Relaxed point defects in Rb2PtSe2 (Immm)

Each is one defect in a periodic cell, named by the atoms that it adds and removes. Nearby atoms may have rearranged, and its site needn't be the most stable one. Unless it was free, the lattice is the bulk crystal's, which may come from another functional.

Rb in place of one Se atom (Pt10Rb21Se19, charge +1), relaxed in r2SCAN+rVV10:
50
Lattice="9.4512 3.776 5.027 1.8902 -11.3281 -5.027 7.5609 0 -10.054" pbc="T T T"
Se 9.436 -1.624 -10.163
Rb 9.469 -9.965 -10.093
Se 12.958 -9.118 -10.07
Pt 15.026 -7.591 -10.086
Se 13.308 -5.855 -10.051
Pt 7.722 -7.228 -10.04
Pt 11.193 -7.22 -10.049
Se 9.454 -5.615 -10.048
Rb 11.428 -3.773 -8.058
Rb 7.518 -3.705 -8.089
Rb 15.171 -3.742 -8.02
Rb 5.447 -0.257 -7.173
Rb 9.704 -0.327 -7.154
Rb 5.695 -7.54 -6.995
Rb 13.188 -7.462 -7.012
Rb 9.426 -7.407 -6.976
Rb 13.215 0.094 -6.995
Se 7.561 -9.703 -5.065
Se 3.826 -5.345 -5.06
Se 3.72 -2.133 -5.05
Se 15.07 2.126 -5.128
Se 3.738 -9.722 -4.977
Se 11.357 -5.39 -4.999
Se 15.422 -5.364 -5.01
Se 7.57 -5.301 -5.015
Pt 13.357 -3.844 -4.998
Pt 5.678 -3.687 -5.039
Pt 9.509 -3.722 -5.012
Se 11.489 -2.218 -4.993
Se 7.6 -2.067 -5.025
Se 15.075 -2.099 -5.001
Pt 16.971 3.752 -5.033
Rb 5.662 -7.531 -3.054
Rb 9.432 -7.537 -3.083
Rb 13.219 -7.469 -3.101
Rb 1.91 -7.412 -3.071
Rb 13.218 0.076 -3.096
Rb 5.473 -0.263 -2.902
Rb 9.698 -0.272 -2.92
Rb 3.83 -3.752 -1.993
Rb 7.583 -3.747 -1.951
Rb 11.36 -3.829 -1.92
Se 9.44 1.617 -0.076
Se 9.39 -5.986 0.035
Se 9.439 -1.637 0.049
Pt 3.762 0.009 -0.01
Pt 7.55 -0.004 -0.027
Pt 11.334 -0.008 0.004
Se 5.657 -1.62 0.086
Rb 9.4 0.062 3.009

Rb in place of one Se atom (Pt10Rb21Se19, charge -1), loosely relaxed in r2SCAN+rVV10:
50
Lattice="9.4512 3.776 5.027 1.8902 -11.3281 -5.027 7.5609 0 -10.054" pbc="T T T"
Rb 9.5 -7.51 -13.102
Rb 9.527 -9.829 -10.132
Se 13.252 -9.14 -10.066
Pt 15.208 -7.578 -10.073
Pt 11.457 -7.459 -10.06
Se 9.523 -1.701 -10.148
Pt 7.439 -7.592 -9.995
Se 9.416 -6.118 -10.048
Se 13.625 -5.702 -10.032
Pt 7.644 -0.038 -10.042
Rb 7.572 -3.901 -8.157
Rb 11.407 -3.945 -8.137
Rb 15.233 -3.667 -7.91
Rb 9.668 -0.261 -7.177
Rb 5.67 -7.52 -7.055
Rb 13.113 -7.437 -7.075
Rb 5.395 -0.157 -7.128
Rb 9.384 -7.509 -7.007
Rb 13.224 0.113 -7.019
Rb 17.01 -0.139 -6.938
Pt 9.385 -3.713 -5.063
Se 7.509 -2.031 -5.093
Se 15.215 2.101 -5.08
Se 3.836 -9.705 -5.006
Se 15.061 -5.451 -4.981
Se 3.781 -5.356 -5.029
Se 11.214 -5.407 -5.016
Se 7.483 -5.341 -5.036
Pt 13.167 -3.836 -5.005
Pt 5.625 -3.687 -5.027
Se 11.322 -2.169 -5.04
Se 3.687 -2.115 -4.973
Se 14.8 -1.983 -4.966
Rb 13.111 -7.525 -3.061
Rb 5.667 -7.494 -2.98
Rb 9.384 -7.542 -3.036
Rb 5.447 -0.158 -2.954
Rb 13.203 0.141 -3.034
Rb 9.668 -0.158 -2.934
Rb 11.406 -3.805 -1.977
Rb 7.675 -3.675 -2.021
Rb 3.832 -3.963 -1.892
Se 9.566 -5.956 0.041
Se 5.685 -1.665 0.036
Se 9.462 -1.654 0.04
Pt 3.812 -0.025 -0.028
Pt 7.563 -0.028 -0.022
Pt 11.313 0.002 0.047
Se 5.688 1.612 -0.043
Se 9.42 1.62 -0.005

Rb in place of one Pt atom (Pt9Rb21Se20, charge -1), loosely relaxed in r2SCAN+rVV10:
50
Lattice="9.4512 3.776 5.027 1.8902 -11.3281 -5.027 7.5609 0 -10.054" pbc="T T T"
Rb 9.452 -7.568 -13.156
Se 9.389 -9.241 -10.153
Pt 7.516 -7.595 -10.099
Pt 11.259 -7.59 -10.057
Se 9.38 -5.958 -10.078
Pt 14.962 -7.589 -10.017
Se 13.126 -5.955 -9.956
Se 9.918 -1.914 -10.025
Rb 7.542 -3.757 -8.181
Rb 11.385 -3.952 -7.955
Rb 15.009 -3.628 -8.041
Rb 5.797 -7.437 -7.053
Rb 13.117 -0.151 -7.094
Rb 5.518 0.006 -7.102
Rb 9.555 0 -7.07
Rb 9.496 -7.564 -7.035
Rb 13.194 -7.584 -6.97
Se 7.587 -2.121 -5.18
Se 7.672 -9.656 -5.061
Se 7.58 -5.385 -5.091
Pt 5.699 -3.755 -5.096
Se 4.212 -9.38 -4.989
Se 3.807 -5.378 -5.024
Se 15.07 -5.428 -5.038
Pt 9.45 -3.778 -5.024
Pt 13.199 -3.798 -4.954
Se 11.318 -2.168 -4.963
Se 15.09 -2.173 -5.026
Se 3.833 -2.123 -5.021
Se 14.687 1.828 -5.05
Se 11.225 2.103 -4.998
Se 11.313 -5.436 -4.866
Rb 5.711 0.031 -3.087
Rb 9.321 -7.551 -3.001
Rb 13.406 -7.56 -2.972
Rb 5.777 -7.393 -2.956
Rb 13.099 -0.118 -2.999
Rb 9.403 0.014 -3.019
Rb 7.514 -3.607 -2.092
Rb 3.886 -3.92 -2.01
Rb 11.355 -3.792 -1.87
Rb 11.341 -7.552 -0.078
Se 5.774 -1.596 -0.098
Se 8.982 -5.639 -0.011
Se 9.519 -1.592 0.027
Pt 3.936 0.036 -0.037
Pt 7.64 0.041 0.005
Pt 11.384 0.046 0.047
Se 9.511 1.692 0.104
Rb 9.445 0.012 3.106

Pt in place of one Se atom (Pt11Rb20Se19, charge -1, atomic moments summing to 0.8 μB), loosely relaxed in r2SCAN+rVV10:
50
Lattice="9.4512 3.776 5.027 1.8902 -11.3281 -5.027 7.5609 0 -10.054" pbc="T T T"
Rb 9.46 -7.614 -13.059
Pt 9.417 -9.203 -10.056
Pt 15.151 -7.563 -10.062
Pt 11.359 -7.541 -10.054
Se 9.479 -1.656 -10.052
Pt 7.484 -7.565 -10.038
Se 9.425 -5.995 -10.045
Se 13.394 -5.829 -10.045
Rb 7.566 -3.807 -8.1
Rb 11.369 -3.839 -8.097
Rb 15.185 -3.746 -8.038
Rb 5.677 -7.575 -7.008
Rb 9.444 -7.618 -7.045
Rb 13.217 -7.54 -7.042
Rb 5.648 -0.013 -7.009
Rb 9.415 0.031 -6.996
Rb 13.2 -0.015 -6.995
Se 7.547 -2.169 -5.05
Se 3.797 -9.708 -5.025
Se 3.767 -5.425 -5.031
Se 7.55 -5.428 -5.049
Se 11.318 -5.424 -5.039
Se 15.085 -5.427 -5.024
Pt 5.661 -3.799 -5.034
Pt 9.435 -3.798 -5.042
Pt 13.206 -3.783 -5.023
Se 3.784 -2.161 -5.008
Se 11.294 -2.153 -5.03
Se 15.059 -2.12 -4.996
Se 15.143 2.123 -5.047
Se 11.36 2.161 -5.035
Rb 9.443 -7.562 -3.052
Rb 5.662 -0.011 -3.055
Rb 9.419 0.046 -3.074
Rb 13.233 -7.571 -3.044
Rb 5.663 -7.535 -3.012
Rb 13.204 0.009 -3.049
Rb 11.349 -3.791 -1.986
Rb 7.607 -3.747 -2.002
Rb 3.805 -3.852 -1.949
Se 9.489 -5.945 -0.008
Se 5.683 -1.638 0.005
Se 9.464 -1.634 -0.012
Pt 0.027 -0.023 -0.008
Pt 3.79 -0.012 0.005
Pt 7.571 -0.011 0.007
Pt 11.345 -0.007 0.007
Se 5.682 1.613 0.019
Se 9.459 1.621 0.015
Rb 9.453 -0.043 3.069

Pt in place of one Rb atom (Pt11Rb19Se20, charge +1), relaxed in r2SCAN+rVV10:
50
Lattice="9.4512 3.776 5.027 1.8902 -11.3281 -5.027 7.5609 0 -10.054" pbc="T T T"
Pt 9.488 -11.265 -14.942
Rb 9.475 -7.589 -13.088
Pt 7.523 -7.486 -10.051
Pt 15.149 -7.53 -10.056
Se 9.414 -5.869 -10.093
Se 13.287 -5.903 -10.126
Se 9.436 -9.07 -10.011
Se 13.211 -9.093 -9.993
Pt 11.339 -7.461 -10.03
Se 9.467 -1.358 -9.209
Rb 7.391 -4.012 -8.151
Rb 11.487 -4.039 -8.122
Rb 15.182 -3.77 -8.129
Rb 5.661 -7.519 -7.008
Rb 9.486 -7.534 -7.002
Rb 13.32 -7.522 -6.98
Rb 5.907 0.08 -6.998
Rb 12.974 0.084 -6.985
Pt 9.452 -1.828 -6.836
Se 7.574 -9.679 -5.129
Pt 5.699 -3.76 -5.051
Pt 13.183 -3.812 -5.082
Se 7.598 -2.152 -5.116
Se 11.309 -2.18 -5.12
Se 15.003 -2.147 -5.117
Se 3.791 -9.637 -4.997
Se 3.804 -5.35 -4.982
Se 7.552 -5.412 -4.983
Se 15.115 -5.371 -5.007
Pt 9.444 -3.825 -4.984
Se 3.83 -2.12 -5.012
Se 15.159 2.177 -4.964
Se 11.314 -5.449 -4.946
Rb 9.44 0.079 -3.201
Rb 5.69 0.033 -3.066
Rb 13.194 0.09 -3.057
Rb 5.648 -7.635 -3.017
Rb 9.424 -7.642 -3.045
Rb 13.241 -7.591 -2.932
Rb 3.742 -3.718 -1.915
Rb 7.537 -3.713 -1.948
Rb 11.381 -3.719 -1.937
Se 9.476 -5.912 -0.135
Se 5.658 -1.575 0.048
Se 9.473 -1.565 -0.041
Pt 7.57 0.038 -0.029
Pt 11.366 0.043 0.001
Se 9.479 1.649 -0.032
Pt 3.772 0.076 0.14
Rb 9.346 0.004 3.044
